Relaxed structures: P4/mmm Ba2Nb5O9(001) on Fm-3m GeTe(100)

1 cell of Ba2Nb5O9(001) on 1 of GeTe(100), with [010] along [011]; the film is strained by +0.9% and +0.9% in the plane and −0.4% along its normal. The learned potential PET-MAD placed the film on the substrate, for up to three pairs of terminations. DFT then relaxed up to 6 Å on each side of the interface, with the rest of the substrate held and the rest of the film rigid, and the same atoms of each slab alone.

The interface (Ba2Ge8Nb5O9Te8), relaxed in r2SCAN+rVV10:
32
Lattice="4.2036 0 0 0 4.2036 0 0 0 48" pbc="T T F"
Te 0.001 4.084 6.981
Ge 2.103 2.269 7.153
Ge 4.2 0.091 9.816
Te 2.103 2.001 9.935
Te 0 0 12.958
Ge 2.102 2.102 12.958
Ge 0 0 15.93
Te 2.102 2.102 15.93
Te 0 0 18.903
Ge 2.102 2.102 18.903
Ge 0 0 21.875
Te 2.102 2.102 21.875
Ge 2.108 2.041 24.82
Te 0.005 0.057 24.902
Ge 0.009 4.082 27.655
Te 2.108 2.225 27.807
Ba 2.126 0.247 30.821
O 0.012 2.408 30.941
O 0.02 0.283 32.849
Nb 0.021 2.367 32.812
O 2.118 2.37 32.856
O 0.016 2.391 34.839
Ba 2.12 0.275 34.857
O 0.016 0.282 36.807
O 2.117 2.384 36.807
Nb 0.018 2.385 36.925
O 2.119 0.281 38.871
Nb 0.019 0.274 38.972
Nb 2.116 2.384 38.972
Nb 0.023 2.393 40.9
O 0.014 0.284 41.02
O 2.117 2.385 41.018

The strained slab of P4/mmm Ba2Nb5O9(001) alone (Ba2Nb5O9), relaxed in r2SCAN+rVV10:
16
Lattice="4.2036 0 0 0 4.2036 0 0 0 24" pbc="T T F"
O 0.017 2.392 6.961
Ba 2.126 0.291 7.057
O 0.021 0.291 8.882
Nb 0.022 2.392 8.893
O 2.121 2.392 8.882
O 0.02 2.393 10.868
Ba 2.122 0.29 11.033
O 0.019 0.289 12.87
O 2.119 2.391 12.87
Nb 0.02 2.392 12.989
O 2.122 0.288 14.934
Nb 0.022 0.281 15.035
Nb 2.119 2.391 15.035
Nb 0.026 2.4 16.963
O 0.017 0.291 17.083
O 2.119 2.392 17.081

The interface (Ba2Ge8Nb5O9Te8), relaxed in r2SCAN+rVV10:
32
Lattice="4.2036 0 0 0 4.2036 0 0 0 48" pbc="T T F"
Te 0.001 4.084 7.056
Ge 2.103 2.269 7.229
Ge 4.2 0.091 9.891
Te 2.103 2.001 10.01
Te 0 0 13.033
Ge 2.102 2.102 13.033
Ge 0 0 16.005
Te 2.102 2.102 16.005
Te 0 0 18.978
Ge 2.102 2.102 18.978
Ge 0 0 21.95
Te 2.102 2.102 21.95
Ge 2.098 2.022 24.861
Te 4.199 0.089 25.005
Ge 4.2 0.005 27.78
Te 2.097 2.288 27.894
O 2.095 0.179 30.808
Nb 2.094 2.277 30.832
O 4.196 2.285 30.807
Nb 2.093 0.178 32.84
Nb 4.192 2.281 32.84
O 4.195 0.18 32.92
Nb 2.093 2.283 34.857
O 2.093 0.181 34.986
O 4.195 2.283 34.986
Ba 4.197 0.183 36.842
O 2.092 2.281 36.992
O 2.097 0.178 38.974
Nb 2.095 2.282 38.96
O 4.196 2.283 38.975
Ba 0.002 0.182 40.774
O 2.086 2.277 40.926

The strained slab of P4/mmm Ba2Nb5O9(001) alone (Ba2Nb5O9), relaxed in r2SCAN+rVV10:
16
Lattice="4.2036 0 0 0 4.2036 0 0 0 24" pbc="T T F"
O 2.088 0.196 6.953
Nb 2.088 2.298 7.048
O 4.19 2.298 6.953
Nb 2.088 0.194 8.993
Nb 4.19 2.297 8.993
O 4.19 0.196 9.067
Nb 2.087 2.298 11.023
O 2.088 0.196 11.134
O 4.189 2.298 11.134
Ba 4.19 0.197 12.993
O 2.085 2.296 13.143
O 2.09 0.193 15.125
Nb 2.089 2.297 15.111
O 4.189 2.298 15.125
Ba 4.199 0.196 16.924
O 2.079 2.292 17.076
